Relaxed structures: P-6m2 InSe(0001) on P6322 BaAl2O4(0001)

7 cells of InSe(0001) on 4 of BaAl2O4(0001), with [5-4-10] along [11-20]; the film is strained by −2.7% and −2.7% in the plane and +2.0% along its normal. The learned potential PET-MAD placed the film on the substrate, for up to three pairs of terminations. DFT then relaxed up to 6 Å on each side of the interface, with the rest of the substrate held and the rest of the film rigid, and the same atoms of each slab alone.

The interface (40 Al, 20 Ba, 56 In, 80 O and 56 Se atoms), relaxed in r2SCAN+rVV10:
252
Lattice="10.3668 0 0 -5.1834 8.9779 0 0 0 69.12" pbc="T T F"
O 2.599 1.495 7.419
O 7.783 1.495 7.419
O 0.008 5.984 7.419
O 5.191 5.984 7.419
Ba 5.179 -0.001 7.678
Ba 10.362 -0.001 7.678
Ba 2.587 4.488 7.678
Ba 7.77 4.488 7.678
Al 2.592 1.497 9.149
Al 7.775 1.497 9.149
Al 0 5.986 9.149
Al 5.183 5.986 9.149
O 3.359 0.008 9.734
O 8.542 0.008 9.734
O 0.914 1.577 9.725
O 6.098 1.577 9.725
O 3.496 2.909 9.731
O 8.68 2.909 9.731
O 0.767 4.497 9.734
O 5.95 4.497 9.734
O -1.678 6.066 9.725
O 3.506 6.066 9.725
O 0.904 7.398 9.731
O 6.088 7.398 9.731
Al -0.001 2.993 10.208
Al 5.182 2.993 10.208
Al -2.593 7.482 10.208
Al 2.591 7.482 10.208
Ba -0.001 0.001 11.948
Ba 5.183 0.001 11.948
O 0 2.989 11.949
O 5.184 2.989 11.949
Ba -2.593 4.49 11.948
Ba 2.591 4.49 11.948
O -2.591 7.478 11.949
O 2.592 7.478 11.949
Al 0 2.993 13.69
Al 5.183 2.993 13.69
Al -2.592 7.482 13.69
Al 2.592 7.482 13.69
O 1.823 0 14.167
O 7.006 0 14.167
O -0.911 1.579 14.167
O 4.272 1.579 14.167
O 1.68 2.91 14.167
O 6.864 2.91 14.167
O -0.769 4.489 14.167
O 4.415 4.489 14.167
O -3.503 6.068 14.167
O 1.68 6.068 14.167
O -0.911 7.399 14.167
O 4.272 7.399 14.167
Al 2.592 1.496 14.645
Al 7.775 1.496 14.645
Al 0 5.985 14.645
Al 5.183 5.985 14.645
Ba 0 0 16.384
Ba 5.183 0 16.384
O 2.592 1.496 16.384
O 7.775 1.496 16.384
Ba -2.592 4.489 16.384
Ba 2.592 4.489 16.384
O 0 5.985 16.384
O 5.183 5.985 16.384
Al 2.592 1.496 18.123
Al 7.775 1.496 18.123
Al 0 5.985 18.123
Al 5.183 5.985 18.123
O 3.361 0 18.601
O 8.544 0 18.601
O 0.911 1.579 18.601
O 6.095 1.579 18.601
O -1.68 2.91 18.601
O 3.503 2.91 18.601
O 0.769 4.489 18.601
O 5.952 4.489 18.601
O -1.68 6.068 18.601
O 3.503 6.068 18.601
O -4.272 7.399 18.601
O 0.911 7.399 18.601
Al 0 2.993 19.078
Al 5.183 2.993 19.078
Al -2.592 7.482 19.078
Al 2.592 7.482 19.078
Ba 0 0 20.817
Ba 5.183 0 20.817
O 0 2.993 20.817
O 5.183 2.993 20.817
Ba -2.592 4.489 20.817
Ba 2.592 4.489 20.817
O -2.592 7.482 20.817
O 2.592 7.482 20.817
Al 0 2.993 22.556
Al 5.183 2.993 22.556
Al -2.592 7.482 22.556
Al 2.592 7.482 22.556
O 1.823 0 23.034
O 7.006 0 23.034
O -0.911 1.579 23.034
O 4.272 1.579 23.034
O 1.68 2.91 23.034
O 6.864 2.91 23.034
O -0.769 4.489 23.034
O 4.415 4.489 23.034
O -3.503 6.068 23.034
O 1.68 6.068 23.034
O -0.911 7.399 23.034
O 4.272 7.399 23.034
Al 2.594 1.495 23.524
Al 7.773 1.494 23.524
Al -0.001 5.989 23.524
Al 5.184 5.985 23.485
O 5.192 5.99 25.204
O 2.626 1.491 25.27
O 7.758 1.47 25.269
Ba 2.605 4.489 25.252
Ba 7.759 4.502 25.254
O -0.013 6.025 25.27
Ba -0.005 8.974 25.287
Ba 5.175 8.956 25.254
Al 5.179 5.983 26.93
Al 2.607 1.503 27.024
Al 7.769 1.469 27.023
Al -0.026 5.995 27.024
O 5.947 4.486 27.331
O 3.494 6.06 27.321
O 6.082 7.398 27.348
O 0.916 1.597 27.426
O 8.692 2.884 27.44
O 0.735 4.48 27.416
O 3.322 0 27.509
O 6.106 1.598 27.5
O 3.546 2.895 27.478
O -1.703 6.113 27.471
O 0.915 7.362 27.525
O 3.317 8.936 27.473
Al -0.008 2.987 27.639
Al 5.215 3.016 27.727
Al 2.592 7.429 27.731
Al -2.643 7.495 27.739
Se 8.937 1.264 30.439
Se 2.252 2.568 30.441
Se -0.719 5.107 30.441
Se 0.034 8.967 30.373
Se 5.923 3.773 30.456
Se 2.959 6.462 30.457
Se -3.595 7.683 30.463
In 5.217 5.971 31.716
In 0.785 0.869 31.764
In 4.448 2.054 31.786
In 8.196 3.385 31.761
In 1.489 4.687 31.762
In -1.366 7.266 31.786
In 2.209 8.6 31.785
In 0.777 0.839 34.544
In 8.176 3.409 34.543
In 1.519 4.694 34.544
In 5.218 5.973 34.53
In 4.475 2.121 34.553
In -1.44 7.255 34.553
In 2.254 8.543 34.553
Se 8.92 1.27 35.869
Se 2.256 2.553 35.869
Se 5.959 3.836 35.869
Se -0.706 5.118 35.869
Se 2.997 6.401 35.869
Se -3.668 7.683 35.869
Se 0.035 8.966 35.869
Se 0.775 0.848 39.046
Se 4.477 2.131 39.046
Se 8.18 3.413 39.046
Se 1.515 4.696 39.046
Se 5.218 5.978 39.046
Se -1.447 7.261 39.046
Se 2.256 8.544 39.046
In 2.997 0.42 40.373
In 6.699 1.703 40.373
In 0.035 2.986 40.373
In 3.737 4.268 40.373
In -2.927 5.551 40.373
In 0.775 6.833 40.373
In 4.478 8.116 40.373
In 2.999 0.417 43.157
In 6.701 1.7 43.157
In 0.037 2.982 43.157
In 3.739 4.265 43.157
In -2.925 5.547 43.157
In 0.777 6.83 43.157
In 4.48 8.113 43.157
Se 0.778 0.845 44.485
Se 4.48 2.128 44.485
Se 8.182 3.41 44.485
Se 1.518 4.693 44.485
Se 5.22 5.975 44.485
Se -1.444 7.258 44.485
Se 2.258 8.541 44.485
Se 8.922 1.272 47.656
Se 2.257 2.555 47.656
Se 5.96 3.838 47.656
Se -0.705 5.12 47.656
Se 2.998 6.403 47.656
Se -3.667 7.685 47.656
Se 0.036 8.968 47.656
In 0.776 0.845 48.982
In 4.479 2.127 48.982
In 8.181 3.41 48.982
In 1.517 4.692 48.982
In 5.219 5.975 48.982
In -1.445 7.257 48.982
In 2.258 8.54 48.982
In 0.775 0.842 51.765
In 4.477 2.125 51.765
In 8.18 3.407 51.765
In 1.516 4.69 51.765
In 5.218 5.973 51.765
In -1.446 7.255 51.765
In 2.256 8.538 51.765
Se 8.92 1.27 53.091
Se 2.256 2.553 53.091
Se 5.959 3.836 53.091
Se -0.706 5.118 53.091
Se 2.997 6.401 53.091
Se -3.668 7.683 53.091
Se 0.035 8.966 53.091
Se 0.775 0.848 56.268
Se 4.477 2.131 56.268
Se 8.18 3.413 56.268
Se 1.515 4.696 56.268
Se 5.218 5.978 56.268
Se -1.447 7.261 56.268
Se 2.256 8.544 56.268
In 2.997 0.42 57.594
In 6.699 1.703 57.594
In 0.035 2.986 57.594
In 3.737 4.268 57.594
In -2.927 5.551 57.594
In 0.775 6.833 57.594
In 4.478 8.116 57.594
In 3.006 0.42 60.377
In 6.709 1.703 60.377
In 0.044 2.985 60.377
In 3.747 4.268 60.377
In -2.918 5.55 60.377
In 0.785 6.833 60.377
In 4.487 8.116 60.377
Se 0.786 0.846 61.704
Se 4.488 2.129 61.704
Se 8.19 3.411 61.704
Se 1.526 4.694 61.704
Se 5.229 5.977 61.704
Se -1.436 7.259 61.704
Se 2.266 8.542 61.704

The strained slab of P-6m2 InSe(0001) alone (56 In and 56 Se atoms), relaxed in r2SCAN+rVV10:
112
Lattice="10.3668 0 0 -5.1834 8.9779 0 0 0 44.8" pbc="T T F"
Se 8.929 1.27 6.765
Se 2.264 2.553 6.765
Se 5.967 3.836 6.765
Se -0.697 5.118 6.765
Se 3.005 6.401 6.765
Se -3.659 7.683 6.765
Se 0.043 8.966 6.765
In 0.782 0.843 8.093
In 4.485 2.126 8.093
In 8.187 3.408 8.093
In 1.523 4.691 8.093
In 5.225 5.973 8.093
In -1.439 7.256 8.093
In 2.263 8.539 8.093
In 0.774 0.843 10.878
In 4.477 2.126 10.878
In 8.179 3.408 10.878
In 1.515 4.691 10.878
In 5.217 5.973 10.878
In -1.447 7.256 10.878
In 2.255 8.538 10.878
Se 8.919 1.271 12.2
Se 2.254 2.554 12.2
Se 5.957 3.837 12.2
Se -0.708 5.119 12.2
Se 2.995 6.402 12.2
Se -3.67 7.684 12.2
Se 0.033 8.967 12.2
Se 0.773 0.849 15.377
Se 4.475 2.132 15.377
Se 8.178 3.414 15.377
Se 1.513 4.697 15.377
Se 5.216 5.98 15.377
Se -1.449 7.262 15.377
Se 2.254 8.545 15.377
In 2.995 0.421 16.704
In 6.697 1.704 16.704
In 0.033 2.987 16.704
In 3.735 4.269 16.704
In -2.929 5.552 16.704
In 0.773 6.834 16.704
In 4.476 8.117 16.704
In 2.997 0.418 19.488
In 6.699 1.701 19.488
In 0.035 2.983 19.488
In 3.737 4.266 19.488
In -2.927 5.549 19.488
In 0.775 6.831 19.488
In 4.478 8.114 19.488
Se 0.776 0.846 20.816
Se 4.478 2.129 20.816
Se 8.181 3.411 20.816
Se 1.516 4.694 20.816
Se 5.219 5.976 20.816
Se -1.446 7.259 20.816
Se 2.257 8.542 20.816
Se 8.92 1.274 23.988
Se 2.255 2.556 23.988
Se 5.958 3.839 23.988
Se -0.707 5.121 23.988
Se 2.996 6.404 23.988
Se -3.669 7.686 23.988
Se 0.034 8.969 23.988
In 0.775 0.846 25.313
In 4.477 2.128 25.313
In 8.18 3.411 25.313
In 1.515 4.693 25.313
In 5.218 5.976 25.313
In -1.447 7.258 25.313
In 2.256 8.541 25.313
In 0.773 0.844 28.096
In 4.475 2.126 28.096
In 8.178 3.409 28.096
In 1.514 4.691 28.096
In 5.216 5.974 28.096
In -1.448 7.256 28.096
In 2.254 8.539 28.096
Se 8.919 1.271 29.422
Se 2.254 2.554 29.422
Se 5.957 3.837 29.422
Se -0.708 5.119 29.422
Se 2.995 6.402 29.422
Se -3.67 7.684 29.422
Se 0.033 8.967 29.422
Se 0.773 0.849 32.599
Se 4.475 2.132 32.599
Se 8.178 3.414 32.599
Se 1.513 4.697 32.599
Se 5.216 5.98 32.599
Se -1.449 7.262 32.599
Se 2.254 8.545 32.599
In 2.995 0.421 33.926
In 6.697 1.704 33.926
In 0.033 2.987 33.926
In 3.735 4.269 33.926
In -2.929 5.552 33.926
In 0.773 6.834 33.926
In 4.476 8.117 33.926
In 3.004 0.421 36.708
In 6.707 1.704 36.708
In 0.042 2.986 36.708
In 3.745 4.269 36.708
In -2.92 5.552 36.708
In 0.783 6.834 36.708
In 4.485 8.117 36.708
Se 0.784 0.847 38.035
Se 4.486 2.13 38.035
Se 8.189 3.413 38.035
Se 1.524 4.695 38.035
Se 5.227 5.978 38.035
Se -1.438 7.26 38.035
Se 2.265 8.543 38.035

The interface (40 Al, 20 Ba, 56 In, 80 O and 56 Se atoms), relaxed in r2SCAN+rVV10:
252
Lattice="10.3668 0 0 -5.1834 8.9779 0 0 0 69.12" pbc="T T F"
Al 2.585 1.495 7.338
Al 7.768 1.495 7.338
Al -0.007 5.984 7.338
Al 5.177 5.984 7.338
O 0.919 1.592 7.548
O 6.102 1.592 7.548
O -1.673 6.081 7.548
O 3.511 6.081 7.548
O 3.333 0.004 7.556
O 8.517 0.004 7.556
O 3.5 2.888 7.568
O 8.683 2.888 7.568
O 0.742 4.493 7.556
O 5.925 4.493 7.556
O 0.908 7.376 7.568
O 6.091 7.376 7.568
Al -0.005 2.991 7.988
Al 5.178 2.991 7.988
Al -2.597 7.48 7.988
Al 2.587 7.48 7.988
Ba 5.179 -0.001 9.722
Ba 10.362 -0.001 9.722
O 0.004 2.99 9.738
O 5.188 2.99 9.738
Ba 2.587 4.488 9.722
Ba 7.771 4.488 9.722
O -2.587 7.479 9.738
O 2.596 7.479 9.738
Al 0 2.993 11.476
Al 5.183 2.993 11.476
Al -2.592 7.482 11.476
Al 2.592 7.482 11.476
O 1.823 0 11.954
O 7.006 0 11.954
O -0.911 1.579 11.954
O 4.272 1.579 11.954
O 1.68 2.91 11.954
O 6.864 2.91 11.954
O -0.769 4.489 11.954
O 4.415 4.489 11.954
O -3.503 6.068 11.954
O 1.68 6.068 11.954
O -0.911 7.399 11.954
O 4.272 7.399 11.954
Al 2.592 1.496 12.431
Al 7.775 1.496 12.431
Al 0 5.985 12.431
Al 5.183 5.985 12.431
Ba 0 0 14.171
Ba 5.183 0 14.171
O 2.592 1.496 14.171
O 7.775 1.496 14.171
Ba -2.592 4.489 14.171
Ba 2.592 4.489 14.171
O 0 5.985 14.171
O 5.183 5.985 14.171
Al 2.592 1.496 15.91
Al 7.775 1.496 15.91
Al 0 5.985 15.91
Al 5.183 5.985 15.91
O 3.361 0 16.387
O 8.544 0 16.387
O 0.911 1.579 16.387
O 6.095 1.579 16.387
O -1.68 2.91 16.387
O 3.503 2.91 16.387
O 0.769 4.489 16.387
O 5.952 4.489 16.387
O -1.68 6.068 16.387
O 3.503 6.068 16.387
O -4.272 7.399 16.387
O 0.911 7.399 16.387
Al 0 2.993 16.865
Al 5.183 2.993 16.865
Al -2.592 7.482 16.865
Al 2.592 7.482 16.865
Ba 0 0 18.604
Ba 5.183 0 18.604
O 0 2.993 18.604
O 5.183 2.993 18.604
Ba -2.592 4.489 18.604
Ba 2.592 4.489 18.604
O -2.592 7.482 18.604
O 2.592 7.482 18.604
Al 0 2.993 20.343
Al 5.183 2.993 20.343
Al -2.592 7.482 20.343
Al 2.592 7.482 20.343
O 1.823 0 20.821
O 7.006 0 20.821
O -0.911 1.579 20.821
O 4.272 1.579 20.821
O 1.68 2.91 20.821
O 6.864 2.91 20.821
O -0.769 4.489 20.821
O 4.415 4.489 20.821
O -3.503 6.068 20.821
O 1.68 6.068 20.821
O -0.911 7.399 20.821
O 4.272 7.399 20.821
Al 2.592 1.496 21.298
Al 7.775 1.496 21.298
Al 0 5.985 21.298
Al 5.183 5.985 21.298
Ba 5.187 0.002 23.03
Ba 10.361 0.004 23.031
O 2.453 1.459 23.036
O 7.773 1.495 23.049
Ba 2.59 4.489 22.99
Ba 7.773 4.484 23.029
O 5.284 5.881 23.037
O 0.038 6.124 23.037
Al 2.563 1.516 24.772
Al 7.772 1.496 24.8
Al 0.029 5.996 24.773
Al 5.174 5.952 24.772
O 3.535 2.939 25.081
O 0.773 4.442 25.081
O 3.456 6.086 25.078
O 3.352 0.003 25.213
O -1.677 6.068 25.211
O 6.09 7.392 25.213
O 6.093 1.588 25.286
O -1.677 2.905 25.284
O 3.349 8.976 25.288
O 0.945 1.604 25.454
O 5.903 4.508 25.46
O 0.913 7.352 25.461
Al -0.007 3.048 25.841
Al 5.131 2.96 25.843
Al -2.595 7.48 25.755
Al 2.64 7.456 25.843
Ba 2.587 4.49 27.181
Ba 4.989 0.072 27.318
Ba -2.438 4.61 27.315
Ba 5.211 8.778 27.319
O 4.799 2.72 27.538
O -0.049 3.449 27.537
O 3.013 7.288 27.538
O -2.594 7.478 27.496
Se -0.461 1.849 30.426
Se 6.219 3.146 30.409
Se 1.757 8.281 30.424
Se 3.225 0.584 30.466
Se -1.184 5.726 30.485
Se 5.476 6.969 30.469
Se 2.504 4.424 30.576
In 0.997 0.146 31.801
In 7.683 1.438 31.779
In 4.034 2.69 31.788
In 0.242 3.971 31.793
In 6.959 5.249 31.803
In 3.248 6.611 31.789
In -0.443 7.878 31.803
In 1.024 0.148 34.579
In 7.687 1.431 34.566
In 3.993 2.713 34.572
In 0.278 3.991 34.574
In 6.946 5.28 34.579
In 3.242 6.569 34.573
In -0.46 7.844 34.58
Se 3.245 0.577 35.9
Se -0.458 1.859 35.9
Se 6.206 3.142 35.9
Se 2.504 4.425 35.9
Se -1.198 5.707 35.9
Se 5.466 6.99 35.9
Se 1.764 8.272 35.9
Se 1.028 0.146 39.076
Se 7.692 1.429 39.076
Se 3.99 2.711 39.076
Se 0.287 3.994 39.076
Se 6.951 5.277 39.076
Se 3.249 6.559 39.076
Se -0.454 7.842 39.076
In 5.47 1.002 40.403
In 1.768 2.284 40.403
In -1.935 3.567 40.403
In 4.73 4.85 40.403
In 1.028 6.132 40.403
In -2.675 7.415 40.403
In 3.989 8.697 40.403
In 5.469 1.005 43.188
In 1.766 2.288 43.188
In -1.936 3.57 43.188
In 4.728 4.853 43.188
In 1.026 6.135 43.188
In -2.677 7.418 43.188
In 3.988 8.701 43.188
Se 1.026 0.15 44.515
Se 7.691 1.433 44.515
Se 3.988 2.715 44.515
Se 0.286 3.998 44.515
Se 6.95 5.28 44.515
Se 3.248 6.563 44.515
Se -0.455 7.846 44.515
Se 3.247 0.577 47.687
Se -0.456 1.859 47.687
Se 6.209 3.142 47.687
Se 2.506 4.424 47.687
Se -1.196 5.707 47.687
Se 5.468 6.989 47.687
Se 1.766 8.272 47.687
In 1.025 0.15 49.012
In 7.69 1.432 49.012
In 3.987 2.715 49.012
In 0.285 3.997 49.012
In 6.949 5.28 49.012
In 3.247 6.562 49.012
In -0.456 7.845 49.012
In 1.022 0.149 51.796
In 7.687 1.432 51.796
In 3.984 2.715 51.796
In 0.282 3.997 51.796
In 6.946 5.28 51.796
In 3.244 6.562 51.796
In -0.458 7.845 51.796
Se 3.245 0.577 53.121
Se -0.458 1.859 53.121
Se 6.206 3.142 53.121
Se 2.504 4.425 53.121
Se -1.198 5.707 53.121
Se 5.466 6.99 53.121
Se 1.764 8.272 53.121
Se 1.028 0.146 56.298
Se 7.692 1.429 56.298
Se 3.99 2.711 56.298
Se 0.287 3.994 56.298
Se 6.951 5.277 56.298
Se 3.249 6.559 56.298
Se -0.454 7.842 56.298
In 5.47 1.002 57.625
In 1.768 2.284 57.625
In -1.935 3.567 57.625
In 4.73 4.85 57.625
In 1.028 6.132 57.625
In -2.675 7.415 57.625
In 3.989 8.697 57.625
In 5.475 1.01 60.408
In 1.773 2.293 60.408
In -1.93 3.575 60.408
In 4.734 4.858 60.408
In 1.032 6.141 60.408
In -2.67 7.423 60.408
In 3.994 8.706 60.408
Se 1.031 0.157 61.735
Se 7.696 1.439 61.735
Se 3.993 2.722 61.735
Se 0.291 4.004 61.735
Se 6.955 5.287 61.735
Se 3.253 6.569 61.735
Se -0.45 7.852 61.735
